Relaxed point defects in TiTaC (P-1)

Each is one defect in a periodic cell, named by the atoms that it adds and removes. Nearby atoms may have rearranged, and its site needn't be the most stable one. Unless it was free, the lattice is the bulk crystal's, which may come from another functional.

Cu in place of one Ti atom (C20CuTa20Ti19), relaxed in r2SCAN:
60
Lattice="-5.0935 -6.2397 5.3578 -5.493 -6.009 -5.3548 9.6663 -3.0612 -0.0024" pbc="T T T"
Ta 3.017 -8.244 -4.855
C -5.495 -6.818 -4.019
C -0.575 -6.821 -4.027
Ti -4.361 -8.422 -3.186
Ti 0.571 -8.441 -3.179
Ti 0.727 -5.369 -3.179
Cu -4.15 -5.315 -3.138
Ti -6.775 -9.819 -2.169
Ti -1.848 -9.82 -2.2
Ti 3.104 -9.8 -2.197
Ti -1.666 -6.779 -2.198
Ti 3.273 -6.788 -2.195
Ti -1.486 -3.699 -2.182
C -5.667 -11.451 -1.329
C -0.732 -11.451 -1.33
C -5.463 -8.367 -1.34
C -0.547 -8.385 -1.346
C 4.368 -8.376 -1.305
C -0.379 -5.329 -1.339
C 4.561 -5.348 -1.35
C -0.18 -2.262 -1.326
Ta -4.463 -13.075 -0.476
Ta -4.295 -10.002 -0.47
Ta 0.637 -10 -0.481
Ta 5.731 -6.955 -0.462
Ta -4.105 -6.924 -0.462
Ta 0.818 -6.942 -0.481
Ta 0.999 -3.888 -0.476
Ta 5.934 -3.898 -0.487
Ta 0.446 -13.054 -0.441
Ta -6.835 -11.44 0.478
Ta -1.941 -11.395 0.458
Ta -6.664 -8.357 0.474
Ta 3.166 -8.365 0.502
Ta -1.735 -8.348 0.467
Ta -1.557 -5.305 0.481
Ta 3.368 -5.304 0.473
Ta -1.377 -2.257 0.477
Ta 3.581 -2.269 0.461
C -0.758 -12.992 1.331
C -5.484 -9.981 1.335
C -0.555 -9.972 1.328
C -5.284 -6.915 1.339
C -0.363 -6.916 1.335
C 4.559 -6.924 1.338
C -0.182 -3.858 1.34
C 4.759 -3.872 1.327
Ti 0.554 -11.594 2.166
Ti -4.171 -8.551 2.182
Ti 0.771 -8.538 2.176
Ti -3.988 -5.478 2.196
Ti 0.942 -5.486 2.191
Ti 5.869 -5.486 2.184
Ti -1.652 -9.936 3.17
Ti 3.284 -9.929 3.181
Ti -1.467 -6.888 3.175
Ti 3.453 -6.882 3.186
C -0.337 -8.509 4.01
C 4.592 -8.502 4.048
Ta -3.902 -7.069 4.924

Cu in place of one Ta atom (C20CuTa19Ti20), relaxed in r2SCAN:
60
Lattice="-5.0935 -6.2397 5.3578 -5.493 -6.009 -5.3548 9.6663 -3.0612 -0.0024" pbc="T T T"
Ta 2.986 -8.24 -4.876
C -5.489 -6.803 -4.014
C -0.559 -6.829 -3.998
Ti 0.579 -8.462 -3.152
Ti -4.366 -8.427 -3.171
Ti -4.185 -5.359 -3.18
Ti 0.707 -5.364 -3.2
Ti -6.768 -9.857 -2.196
Ti -1.851 -9.844 -2.173
Ti 3.068 -9.832 -2.19
Ti -1.664 -6.798 -2.183
Ti 3.248 -6.76 -2.183
Ti -1.485 -3.676 -2.202
C -5.624 -11.449 -1.392
C -0.384 -5.326 -1.363
C -0.719 -11.468 -1.32
C -5.488 -8.413 -1.331
C -0.547 -8.401 -1.332
C 4.374 -8.39 -1.346
C 4.548 -5.315 -1.328
C -0.185 -2.26 -1.34
Ta 0.443 -13.084 -0.466
Ta -4.506 -13.041 -0.455
Ta -4.317 -10.035 -0.466
Ta 0.634 -10.009 -0.46
Ta -4.113 -6.954 -0.494
Ta 0.815 -6.947 -0.478
Ta 5.739 -6.94 -0.486
Ta 0.994 -3.895 -0.482
Ta 5.925 -3.877 -0.474
Cu -6.82 -11.456 0.452
Ta -1.922 -11.422 0.485
Ta -6.657 -8.397 0.498
Ta -1.745 -8.359 0.476
Ta 3.184 -8.364 0.468
Ta -1.559 -5.301 0.46
Ta 3.368 -5.299 0.477
Ta -1.37 -2.233 0.478
Ta 3.571 -2.214 0.504
C -0.719 -13.037 1.347
C -5.468 -9.969 1.346
C -0.563 -9.972 1.346
C -5.305 -6.931 1.325
C -0.376 -6.915 1.333
C 4.555 -6.923 1.331
C -0.185 -3.862 1.328
C 4.736 -3.852 1.338
Ti 0.954 -5.485 2.147
Ti 0.55 -11.575 2.205
Ti -4.155 -8.524 2.189
Ti 0.743 -8.54 2.19
Ti -3.987 -5.486 2.178
Ti 5.871 -5.497 2.189
Ti -1.662 -9.92 3.189
Ti 3.266 -9.933 3.178
Ti 3.46 -6.886 3.179
Ti -1.463 -6.844 3.182
C -0.363 -8.473 4.044
C 4.57 -8.501 4.017
Ta -3.925 -7.071 4.872

Cu in place of one C atom (C19CuTa20Ti20), relaxed in r2SCAN:
60
Lattice="-5.0935 -6.2397 5.3578 -5.493 -6.009 -5.3548 9.6663 -3.0612 -0.0024" pbc="T T T"
Ta 3.052 -8.254 -4.843
C -5.46 -6.851 -4.051
C -0.548 -6.803 -4.001
Ti -4.309 -8.462 -3.185
Ti -4.204 -5.372 -3.16
Ti 0.727 -5.331 -3.179
Ti 0.589 -8.419 -3.141
Ti 2.937 -10.287 -2.398
Ti 3.17 -6.329 -2.364
Ti -6.73 -9.926 -2.202
Ti -1.825 -9.82 -2.185
Ti -1.693 -6.761 -2.187
Ti -1.487 -3.707 -2.189
Cu 2.995 -8.321 -1.483
C -0.135 -2.292 -1.358
C -5.61 -11.488 -1.319
C -0.687 -11.42 -1.339
C -5.434 -8.457 -1.338
C -0.534 -8.369 -1.333
C -0.37 -5.33 -1.347
C 4.607 -5.273 -1.326
Ta 0.497 -13.045 -0.482
Ta -4.253 -10.024 -0.483
Ta 0.665 -9.977 -0.48
Ta -4.114 -6.951 -0.473
Ta 5.726 -6.953 -0.472
Ta 0.819 -6.928 -0.47
Ta 1.04 -3.91 -0.495
Ta -4.432 -13.073 -0.425
Ta 5.972 -3.879 -0.447
Ta -1.344 -2.311 0.416
Ta -6.834 -11.433 0.485
Ta -1.878 -11.382 0.458
Ta -6.618 -8.375 0.471
Ta -1.739 -8.338 0.465
Ta -1.548 -5.311 0.458
Ta 3.411 -5.291 0.491
Ta 3.593 -2.238 0.493
Ta 3.125 -8.375 0.835
C -0.686 -13.015 1.319
C -5.462 -9.983 1.33
C -0.523 -9.943 1.328
C -0.355 -6.917 1.339
C -0.138 -3.897 1.314
C -5.271 -6.952 1.361
C 4.574 -6.905 1.358
C 4.778 -3.851 1.352
Ti 0.627 -11.57 2.181
Ti -4.148 -8.545 2.174
Ti 0.755 -8.52 2.219
Ti -3.957 -5.493 2.186
Ti 0.983 -5.507 2.176
Ti 5.893 -5.503 2.175
Ti -1.618 -9.866 3.177
Ti 3.309 -9.947 3.214
Ti -1.44 -6.877 3.186
Ti 3.493 -6.869 3.23
C -0.302 -8.481 4.056
C 4.616 -8.505 4.055
Ta -3.872 -7.084 4.877
